Relaxed point defects in Ni4GeSi3 (P21/m)

Each is one defect in a periodic cell, named by the atoms that it adds and removes. Nearby atoms may have rearranged, and its site needn't be the most stable one. Unless it was free, the lattice is the bulk crystal's, which may come from another functional.

One Ge vacancy (Ge11Ni48Si36), relaxed in r2SCAN:
95
Lattice="10.3503 0 0.0119 -0.0261 0 11.2754 -5.1751 -10.0745 -0.0059" pbc="T T T"
Si -3.559 -7.584 0.51
Si 1.665 -7.562 0.463
Si 1.66 -4.214 0.481
Si 6.835 -4.181 0.487
Si 1.616 -0.811 0.516
Si 6.84 -0.833 0.469
Ni 0.045 -9.235 1.038
Ni 5.182 -9.235 1.023
Ni 0.02 -5.887 1.047
Ni 0.029 -2.539 1.044
Ni 5.204 -5.856 1.05
Ni 5.196 -2.508 1.053
Ni -2.573 -9.235 1.739
Ni 2.677 -9.235 1.713
Ni -2.538 -5.884 1.715
Ni 2.676 -5.909 1.725
Ni 2.637 -2.511 1.721
Ni 7.852 -2.487 1.731
Si -0.976 -7.585 2.334
Si -0.949 -4.201 2.329
Si 4.227 -4.194 2.335
Si 4.199 -0.811 2.339
Si 4.327 -7.62 2.371
Si 9.502 -0.775 2.377
Ge 0.962 -9.235 3.282
Ge 0.947 -5.888 3.285
Ge 6.111 -5.926 3.314
Ge 0.936 -2.47 3.308
Ge 6.122 -2.507 3.291
Ni 2.614 -7.556 3.901
Ni -2.591 -7.534 3.909
Ni 2.596 -4.194 3.912
Ni 7.771 -4.202 3.918
Ni 2.585 -0.861 3.915
Ni 7.789 -0.84 3.907
Ni -0.07 -7.565 4.595
Ni 5.069 -7.576 4.602
Ni -0.07 -4.194 4.593
Ni 5.105 -4.201 4.599
Ni -0.106 -0.82 4.596
Ni 5.105 -0.83 4.601
Si -1.709 -9.235 5.126
Si 3.535 -9.235 5.177
Si -1.658 -5.886 5.183
Si 3.539 -5.883 5.189
Si 3.517 -2.51 5.189
Si 8.714 -2.513 5.194
Si -3.552 -7.571 6.033
Si 1.624 -0.824 6.038
Si 1.636 -7.565 6.07
Si 1.638 -4.199 6.083
Si 6.813 -4.197 6.089
Si 6.811 -0.83 6.076
Ni 0.019 -9.235 6.655
Ni 5.232 -9.235 6.669
Ni 0.047 -5.883 6.674
Ni 5.231 -5.859 6.698
Ni 0.056 -2.536 6.692
Ni 5.222 -2.512 6.68
Ni -2.625 -9.235 7.355
Ni 2.547 -9.235 7.361
Ni -2.63 -5.892 7.356
Ni 2.552 -5.886 7.361
Ni 2.545 -2.504 7.362
Ni 7.727 -2.509 7.367
Ge -0.981 -7.562 7.989
Ge 4.213 -7.553 7.981
Ge -0.978 -4.21 7.99
Ge 4.198 -4.185 7.996
Ge 4.195 -0.833 7.995
Ge 9.388 -0.842 7.987
Si -4.258 -9.235 8.942
Si 0.917 -9.235 8.941
Si 0.923 -5.884 8.947
Si 6.103 -5.867 8.961
Si 0.928 -2.528 8.955
Si 6.098 -2.511 8.953
Ni -2.682 -7.57 9.578
Ni 2.5 -7.558 9.554
Ni 2.497 -4.201 9.571
Ni 7.672 -4.194 9.577
Ni 2.493 -0.825 9.584
Ni 7.675 -0.837 9.56
Ni -0.059 -7.562 10.238
Ni 5.124 -7.538 10.226
Ni -0.053 -4.215 10.236
Ni 5.122 -4.18 10.242
Ni -0.051 -0.858 10.22
Ni 5.116 -0.833 10.244
Si 3.507 -9.235 10.799
Si -1.698 -5.885 10.817
Si 3.497 -5.878 10.818
Si 3.478 -2.51 10.823
Si 8.672 -2.517 10.824
Si -1.704 -9.235 10.862

One Si vacancy (Ge12Ni48Si35), relaxed in r2SCAN:
95
Lattice="10.3503 0 0.0119 -0.0261 0 11.2754 -5.1751 -10.0745 -0.0059" pbc="T T T"
Si -3.536 -7.565 0.419
Si 1.639 -0.831 0.425
Si 1.664 -7.568 0.457
Si 1.661 -4.195 0.468
Si 6.836 -4.2 0.473
Si 6.839 -0.828 0.463
Ni -0.004 -9.235 1.02
Ni 5.211 -9.235 1.04
Ni 0.028 -5.882 1.043
Ni 5.203 -2.514 1.049
Ni 5.203 -5.84 1.072
Ni 0.028 -2.555 1.066
Ni -2.534 -9.235 1.7
Ni 2.653 -9.235 1.713
Ni -2.533 -5.894 1.709
Ni 2.648 -5.88 1.718
Ni 2.642 -2.501 1.715
Ni 7.823 -2.515 1.724
Si -0.961 -7.564 2.325
Si 4.233 -7.547 2.318
Si -0.962 -4.216 2.339
Si 4.213 -4.179 2.345
Si 4.214 -0.832 2.331
Si 9.408 -0.848 2.324
Ge -4.237 -9.235 3.283
Ge 0.935 -9.235 3.276
Ge 0.937 -5.879 3.291
Ge 6.12 -5.863 3.302
Ge 0.944 -2.532 3.296
Ge 6.113 -2.516 3.297
Ni -2.583 -7.565 3.919
Ni 2.595 -7.548 3.894
Ni 2.594 -4.198 3.926
Ni 7.769 -4.197 3.932
Ni 2.592 -0.831 3.925
Ni 7.77 -0.848 3.9
Ni -0.079 -7.562 4.602
Ni 5.098 -7.537 4.582
Ni -0.077 -4.212 4.608
Ni 5.099 -4.183 4.614
Ni -0.077 -0.858 4.576
Ni 5.096 -0.833 4.608
Si -1.67 -9.235 5.226
Si 3.508 -9.235 5.152
Si -1.67 -5.886 5.202
Si 3.516 -5.878 5.2
Si 3.506 -2.509 5.208
Si 8.691 -2.518 5.206
Si -3.577 -7.579 6.104
Si 1.65 -7.561 6.076
Si 1.638 -4.209 6.103
Si 6.813 -4.186 6.109
Si 1.598 -0.816 6.11
Si 6.825 -0.835 6.082
Ni 5.183 -9.235 6.595
Ni 0.08 -9.235 6.668
Ni 0.054 -5.889 6.68
Ni 5.219 -5.868 6.683
Ni 0.043 -2.528 6.677
Ni 5.229 -2.506 6.686
Ni -2.648 -9.235 7.339
Ni 2.589 -9.235 7.351
Ni -2.634 -5.892 7.364
Ni 2.586 -5.911 7.372
Ni 2.541 -2.503 7.37
Ni 7.762 -2.484 7.378
Ge -0.987 -7.585 7.988
Ge 4.327 -7.634 8.039
Ge -0.966 -4.203 7.981
Ge 4.209 -4.192 7.987
Ge 4.189 -0.811 7.994
Ge 9.502 -0.761 8.045
Si 0.958 -9.235 8.937
Si 0.935 -5.89 8.94
Si 6.11 -2.505 8.946
Si 6.09 -5.914 8.965
Si 0.915 -2.481 8.96
Ni 2.524 -7.552 9.554
Ni -2.668 -7.497 9.568
Ni 2.5 -4.185 9.56
Ni 7.675 -4.21 9.566
Ni 2.507 -0.898 9.574
Ni 7.699 -0.843 9.56
Ni -0.033 -7.565 10.226
Ni -0.047 -4.194 10.227
Ni 5.128 -4.201 10.233
Ni 5.142 -0.83 10.232
Ni 5.052 -7.488 10.286
Ni -0.123 -0.908 10.28
Si -1.732 -9.235 10.739
Si 3.529 -9.235 10.796
Si -1.671 -5.883 10.808
Si 3.494 -5.856 10.821
Si 3.504 -2.513 10.814
Si 8.669 -2.539 10.827
